Relaxed structures from a DFT study of the aqueous equilibrium [Sb(OH)3] + NH3 ⇌ [Sb(NH3)(OH)3]

They can include metastable forms and fragments. Learned potentials proposed many of the starting structures.

A dissolved species (6 H, 1 N, 3 O and 1 Sb atoms, singlet), relaxed in B3LYP-D4 in a continuum of water:
11
pbc="F F F"
Sb 0.163 0.862 -0.081
N 1.59 -1.131 0.328
H 2.301 -1.24 -0.4
H 1.036 -1.991 0.349
H 2.08 -1.059 1.223
O -1.65 1.875 -0.425
O -0.433 -0.426 -1.537
O -0.802 -0.086 1.437
H -1.478 2.826 -0.508
H -1.183 -0.026 -2.007
H -1.625 0.395 1.622

A dissolved species (6 H, 1 N, 3 O and 1 Sb atoms, singlet), relaxed in B3LYP-D4 in a continuum of water:
11
pbc="F F F"
Sb -0.19 -0.772 0.571
N -1.285 0.816 -1.108
H -1.726 0.323 -1.889
H -0.635 1.501 -1.503
H -2.022 1.34 -0.628
O 1.159 -0.99 -0.928
O 0.441 1.069 1.17
O 1.35 -1.606 1.702
H 0.985 -1.97 2.524
H 0.812 -0.66 -1.772
H 1.112 0.95 1.862

A dissolved species (6 H, 1 N, 3 O and 1 Sb atoms, singlet), relaxed in B3LYP-D4 in a continuum of water:
11
pbc="F F F"
Sb -0.948 0.484 0.205
N 0.399 -1.696 -0.392
H 1.407 -1.562 -0.506
H 0.266 -2.392 0.346
H 0.049 -2.112 -1.259
O -1.293 2.497 0.514
O 0.076 1.185 -1.395
O 0.582 0.685 1.531
H -2.005 2.613 1.164
H 0.455 0.463 -1.92
H 1.013 -0.166 1.713

A dissolved species (6 H, 1 N, 3 O and 1 Sb atoms, singlet), relaxed in B3LYP-D4 in a continuum of water:
11
pbc="F F F"
Sb -0.196 -0.998 -0.372
N 1.513 0.946 0.112
H 1.94 1.257 -0.765
H 2.273 0.609 0.709
H 1.116 1.773 0.564
O -1.285 0.559 -1.098
O -0.652 -0.667 1.575
O -1.981 -2.037 -0.33
H -0.724 1.321 -1.314
H 0.025 -0.128 2.012
H -2.029 -2.634 -1.093

A dissolved species with 12 outer waters (30 H, 1 N, 15 O and 1 Sb atoms, singlet), relaxed in B3LYP-D4 in a continuum of water:
47
pbc="F F F"
Sb 0.944 1.976 -0.118
N 2.645 0.22 -0.15
H 3.397 0.459 -0.8
H 2.251 -0.675 -0.45
H 3.055 0.092 0.784
O -0.958 2.848 -0.451
O 0.939 1.351 -2.065
O -0.027 0.377 0.714
H -1.254 2.739 -1.377
H 0.184 1.739 -2.567
H -0.985 0.567 0.808
O 3.356 1.476 -3.34
H 3.402 0.666 -3.868
H 2.473 1.435 -2.898
O -2.756 1.243 0.751
H -2.195 1.957 0.344
H -2.757 1.403 1.725
O -1.46 2.168 -3.184
H -1.794 1.238 -3.298
H -1.6 2.617 -4.031
O 0.904 -0.913 2.89
H 0.971 -1.836 2.545
H 0.574 -0.395 2.109
O 3.497 0.016 2.806
H 4.09 -0.715 3.037
H 2.586 -0.352 2.918
O -2.914 -1.118 -0.724
H -2.055 -1.563 -0.556
H -2.879 -0.303 -0.171
O -2.14 -0.45 -3.306
H -2.496 -0.661 -2.408
H -1.225 -0.804 -3.282
O 0.55 -1.193 -2.872
H 1.241 -1.468 -3.493
H 0.795 -0.278 -2.57
O 1.005 -3.401 1.649
H 0.609 -3.024 0.822
H 1.91 -3.649 1.407
O -0.248 -2.073 -0.376
H -0.1 -1.173 0.017
H 0.093 -1.973 -1.293
O -2.592 1.595 3.479
H -3.433 1.661 3.956
H -2.131 0.812 3.874
O -1.238 -0.547 4.542
H -1.779 -1.351 4.509
H -0.455 -0.739 3.963
